Relaxed structures: Rb2CdPb

In Rb2CdPb, every Pb atom was replaced by Si or Ge. Each began in the structure of Rb2CdPb, and the atoms and the lattice relaxed within its symmetry.

Rb2CdSi (Cmcm), relaxed in PBEsol (VASP):
{"group": "Cmcm", "cell": {"a": 10.854, "b": 8.182, "c": 6.395}, "sites": [["Cd", "4a", 0, 0, 0], ["Rb", "8g", 0.1699, 0.3599, 0.25], ["Si", "4c", 0, 0.2424, 0.75]]}

Rb2CdSi (Cmcm), relaxed in r2SCAN (VASP):
{"group": "Cmcm", "cell": {"a": 11.001, "b": 8.27, "c": 6.485}, "sites": [["Cd", "4a", 0, 0, 0], ["Rb", "8g", 0.1687, 0.3607, 0.25], ["Si", "4c", 0, 0.2386, 0.75]]}

Rb2CdGe (Cmcm), relaxed in PBEsol (VASP):
{"group": "Cmcm", "cell": {"a": 10.907, "b": 8.245, "c": 6.419}, "sites": [["Cd", "4a", 0, 0, 0], ["Ge", "4c", 0, 0.2486, 0.75], ["Rb", "8g", 0.1704, 0.359, 0.25]]}

Rb2CdGe (Cmcm), held on the lattice of Rb2CdPb, relaxed in HSE06 (VASP):
{"group": "Cmcm", "cell": {"a": 11.635, "b": 8.865, "c": 6.861}, "sites": [["Cd", "4a", 0, 0, 0], ["Ge", "4c", 0, 0.2288, 0.75], ["Rb", "8g", 0.1712, 0.353, 0.25]]}

Rb2CdGe (Cmcm), held on the lattice of Rb2CdPb, relaxed in PBEsol (VASP):
{"group": "Cmcm", "cell": {"a": 11.399, "b": 8.713, "c": 6.679}, "sites": [["Cd", "4a", 0, 0, 0], ["Ge", "4c", 0, 0.2336, 0.75], ["Rb", "8g", 0.1708, 0.3521, 0.25]]}

Rb2CdGe (Cmcm), held on the lattice of Rb2CdPb, relaxed in r2SCAN (VASP):
{"group": "Cmcm", "cell": {"a": 11.532, "b": 8.813, "c": 6.781}, "sites": [["Cd", "4a", 0, 0, 0], ["Ge", "4c", 0, 0.2303, 0.75], ["Rb", "8g", 0.1696, 0.3523, 0.25]]}
